Relaxed structures: Hf4RhZn

Biaxial strain was applied to Hf4RhZn in the (001) plane. Positive strain is tensile. The atoms and the rest of the lattice relaxed, so that the only stress is the imposed one.

Hf4RhZn (P4/mmm), relaxed in optB86b-vdW (VASP):
{"group": "P4/mmm", "cell": {"a": 3.242, "c": 10.767}, "sites": [["Hf", "2g", 0, 0, 0.3377], ["Hf", "2h", 0.5, 0.5, 0.1515], ["Rh", "1a", 0, 0, 0], ["Zn", "1d", 0.5, 0.5, 0.5]]}

Hf4RhZn (P4/mmm), relaxed in TM (VASP):
{"group": "P4/mmm", "cell": {"a": 3.233, "c": 10.73}, "sites": [["Hf", "2g", 0, 0, 0.339], ["Hf", "2h", 0.5, 0.5, 0.1523], ["Rh", "1a", 0, 0, 0], ["Zn", "1d", 0.5, 0.5, 0.5]]}

Hf4RhZn (P4/mmm), relaxed in r2SCAN+SOC (our DFT code):
{"group": "P4/mmm", "cell": {"a": 3.248, "c": 10.813}, "sites": [["Hf", "2g", 0, 0, 0.3383], ["Hf", "2h", 0.5, 0.5, 0.1517], ["Rh", "1a", 0, 0, 0], ["Zn", "1d", 0.5, 0.5, 0.5]]}

Hf4RhZn (P4/mmm), +1% biaxial strain in the (001) plane, relaxed in r2SCAN (our DFT code):
{"group": "P4/mmm", "cell": {"a": 3.283, "c": 10.694}, "sites": [["Hf", "2g", 0, 0, 0.3384], ["Hf", "2h", 0.5, 0.5, 0.1517], ["Rh", "1a", 0, 0, 0], ["Zn", "1d", 0.5, 0.5, 0.5]]}

Hf4RhZn (P4/mmm), +1% biaxial strain in the (001) plane, relaxed in PBEsol (our DFT code):
{"group": "P4/mmm", "cell": {"a": 3.261, "c": 10.58}, "sites": [["Hf", "2g", 0, 0, 0.3385], ["Hf", "2h", 0.5, 0.5, 0.1518], ["Rh", "1a", 0, 0, 0], ["Zn", "1d", 0.5, 0.5, 0.5]]}

Hf4RhZn (P4/mmm), +1% biaxial strain in the (001) plane, relaxed in optB86b-vdW (VASP):
{"group": "P4/mmm", "cell": {"a": 3.274, "c": 10.633}, "sites": [["Hf", "2g", 0, 0, 0.338], ["Hf", "2h", 0.5, 0.5, 0.1516], ["Rh", "1a", 0, 0, 0], ["Zn", "1d", 0.5, 0.5, 0.5]]}

Hf4RhZn (P4/mmm), +1% biaxial strain in the (001) plane, relaxed in TM (VASP):
{"group": "P4/mmm", "cell": {"a": 3.265, "c": 10.602}, "sites": [["Hf", "2g", 0, 0, 0.3393], ["Hf", "2h", 0.5, 0.5, 0.1524], ["Rh", "1a", 0, 0, 0], ["Zn", "1d", 0.5, 0.5, 0.5]]}

Hf4RhZn (P4/mmm), +1% biaxial strain in the (001) plane, relaxed in r2SCAN+SOC (our DFT code):
{"group": "P4/mmm", "cell": {"a": 3.28, "c": 10.687}, "sites": [["Hf", "2g", 0, 0, 0.3386], ["Hf", "2h", 0.5, 0.5, 0.1518], ["Rh", "1a", 0, 0, 0], ["Zn", "1d", 0.5, 0.5, 0.5]]}

Hf4RhZn (P4/mmm), +1% biaxial strain in the (001) plane, relaxed in HSE06 (our DFT code):
{"group": "P4/mmm", "cell": {"a": 3.285, "c": 10.842}, "sites": [["Hf", "2g", 0, 0, 0.3357], ["Hf", "2h", 0.5, 0.5, 0.1505], ["Rh", "1a", 0, 0, 0], ["Zn", "1d", 0.5, 0.5, 0.5]]}

Hf4RhZn (P4/mmm), +2% biaxial strain in the (001) plane, relaxed in r2SCAN (our DFT code):
{"group": "P4/mmm", "cell": {"a": 3.315, "c": 10.576}, "sites": [["Hf", "2g", 0, 0, 0.3386], ["Hf", "2h", 0.5, 0.5, 0.1519], ["Rh", "1a", 0, 0, 0], ["Zn", "1d", 0.5, 0.5, 0.5]]}

Hf4RhZn (P4/mmm), +2% biaxial strain in the (001) plane, relaxed in PBEsol (our DFT code):
{"group": "P4/mmm", "cell": {"a": 3.293, "c": 10.457}, "sites": [["Hf", "2g", 0, 0, 0.3388], ["Hf", "2h", 0.5, 0.5, 0.152], ["Rh", "1a", 0, 0, 0], ["Zn", "1d", 0.5, 0.5, 0.5]]}

Hf4RhZn (P4/mmm), +2% biaxial strain in the (001) plane, relaxed in optB86b-vdW (VASP):
{"group": "P4/mmm", "cell": {"a": 3.306, "c": 10.51}, "sites": [["Hf", "2g", 0, 0, 0.3383], ["Hf", "2h", 0.5, 0.5, 0.1519], ["Rh", "1a", 0, 0, 0], ["Zn", "1d", 0.5, 0.5, 0.5]]}

Hf4RhZn (P4/mmm), +2% biaxial strain in the (001) plane, relaxed in TM (VASP):
{"group": "P4/mmm", "cell": {"a": 3.297, "c": 10.48}, "sites": [["Hf", "2g", 0, 0, 0.3395], ["Hf", "2h", 0.5, 0.5, 0.1526], ["Rh", "1a", 0, 0, 0], ["Zn", "1d", 0.5, 0.5, 0.5]]}

Hf4RhZn (P4/mmm), +2% biaxial strain in the (001) plane, relaxed in r2SCAN+SOC (our DFT code):
{"group": "P4/mmm", "cell": {"a": 3.313, "c": 10.569}, "sites": [["Hf", "2g", 0, 0, 0.3388], ["Hf", "2h", 0.5, 0.5, 0.1519], ["Rh", "1a", 0, 0, 0], ["Zn", "1d", 0.5, 0.5, 0.5]]}

Hf4RhZn (P4/mmm), +2% biaxial strain in the (001) plane, relaxed in HSE06 (our DFT code):
{"group": "P4/mmm", "cell": {"a": 3.317, "c": 10.725}, "sites": [["Hf", "2g", 0, 0, 0.336], ["Hf", "2h", 0.5, 0.5, 0.1508], ["Rh", "1a", 0, 0, 0], ["Zn", "1d", 0.5, 0.5, 0.5]]}

Hf4RhZn (P4/mmm), +3% biaxial strain in the (001) plane, relaxed in r2SCAN (our DFT code):
{"group": "P4/mmm", "cell": {"a": 3.348, "c": 10.462}, "sites": [["Hf", "2g", 0, 0, 0.339], ["Hf", "2h", 0.5, 0.5, 0.1521], ["Rh", "1a", 0, 0, 0], ["Zn", "1d", 0.5, 0.5, 0.5]]}

Hf4RhZn (P4/mmm), +3% biaxial strain in the (001) plane, relaxed in PBEsol (our DFT code):
{"group": "P4/mmm", "cell": {"a": 3.325, "c": 10.338}, "sites": [["Hf", "2g", 0, 0, 0.3392], ["Hf", "2h", 0.5, 0.5, 0.1523], ["Rh", "1a", 0, 0, 0], ["Zn", "1d", 0.5, 0.5, 0.5]]}

Hf4RhZn (P4/mmm), +3% biaxial strain in the (001) plane, relaxed in optB86b-vdW (VASP):
{"group": "P4/mmm", "cell": {"a": 3.339, "c": 10.392}, "sites": [["Hf", "2g", 0, 0, 0.3387], ["Hf", "2h", 0.5, 0.5, 0.1522], ["Rh", "1a", 0, 0, 0], ["Zn", "1d", 0.5, 0.5, 0.5]]}

Hf4RhZn (P4/mmm), +3% biaxial strain in the (001) plane, relaxed in TM (VASP):
{"group": "P4/mmm", "cell": {"a": 3.33, "c": 10.356}, "sites": [["Hf", "2g", 0, 0, 0.3398], ["Hf", "2h", 0.5, 0.5, 0.1529], ["Rh", "1a", 0, 0, 0], ["Zn", "1d", 0.5, 0.5, 0.5]]}

Hf4RhZn (P4/mmm), +3% biaxial strain in the (001) plane, relaxed in r2SCAN+SOC (our DFT code):
{"group": "P4/mmm", "cell": {"a": 3.345, "c": 10.455}, "sites": [["Hf", "2g", 0, 0, 0.3392], ["Hf", "2h", 0.5, 0.5, 0.1522], ["Rh", "1a", 0, 0, 0], ["Zn", "1d", 0.5, 0.5, 0.5]]}

Hf4RhZn (P4/mmm), +3% biaxial strain in the (001) plane, relaxed in HSE06 (our DFT code):
{"group": "P4/mmm", "cell": {"a": 3.35, "c": 10.618}, "sites": [["Hf", "2g", 0, 0, 0.3362], ["Hf", "2h", 0.5, 0.5, 0.1511], ["Rh", "1a", 0, 0, 0], ["Zn", "1d", 0.5, 0.5, 0.5]]}

Hf4RhZn (P4/mmm), +3% biaxial strain in the (001) plane, other dimensions held, relaxed in r2SCAN (our DFT code):
{"group": "P4/mmm", "cell": {"a": 3.348, "c": 10.819}, "sites": [["Hf", "2g", 0, 0, 0.3369], ["Hf", "2h", 0.5, 0.5, 0.1505], ["Rh", "1a", 0, 0, 0], ["Zn", "1d", 0.5, 0.5, 0.5]]}

Hf4RhZn (P4/mmm), +3% biaxial strain in the (001) plane, other dimensions held, relaxed in PBEsol (our DFT code):
{"group": "P4/mmm", "cell": {"a": 3.325, "c": 10.714}, "sites": [["Hf", "2g", 0, 0, 0.337], ["Hf", "2h", 0.5, 0.5, 0.1505], ["Rh", "1a", 0, 0, 0], ["Zn", "1d", 0.5, 0.5, 0.5]]}

Hf4RhZn (P4/mmm), +3% biaxial strain in the (001) plane, other dimensions held, relaxed in optB86b-vdW (VASP):
{"group": "P4/mmm", "cell": {"a": 3.339, "c": 10.768}, "sites": [["Hf", "2g", 0, 0, 0.3364], ["Hf", "2h", 0.5, 0.5, 0.1504], ["Rh", "1a", 0, 0, 0], ["Zn", "1d", 0.5, 0.5, 0.5]]}

Hf4RhZn (P4/mmm), +3% biaxial strain in the (001) plane, other dimensions held, relaxed in TM (VASP):
{"group": "P4/mmm", "cell": {"a": 3.33, "c": 10.73}, "sites": [["Hf", "2g", 0, 0, 0.3379], ["Hf", "2h", 0.5, 0.5, 0.1513], ["Rh", "1a", 0, 0, 0], ["Zn", "1d", 0.5, 0.5, 0.5]]}

Hf4RhZn (P4/mmm), +3% biaxial strain in the (001) plane, other dimensions held, relaxed in r2SCAN+SOC (our DFT code):
{"group": "P4/mmm", "cell": {"a": 3.345, "c": 10.812}, "sites": [["Hf", "2g", 0, 0, 0.3371], ["Hf", "2h", 0.5, 0.5, 0.1506], ["Rh", "1a", 0, 0, 0], ["Zn", "1d", 0.5, 0.5, 0.5]]}

Hf4RhZn (P4/mmm), +3% biaxial strain in the (001) plane, other dimensions held, relaxed in HSE06 (our DFT code):
{"group": "P4/mmm", "cell": {"a": 3.35, "c": 10.978}, "sites": [["Hf", "2g", 0, 0, 0.334], ["Hf", "2h", 0.5, 0.5, 0.1493], ["Rh", "1a", 0, 0, 0], ["Zn", "1d", 0.5, 0.5, 0.5]]}
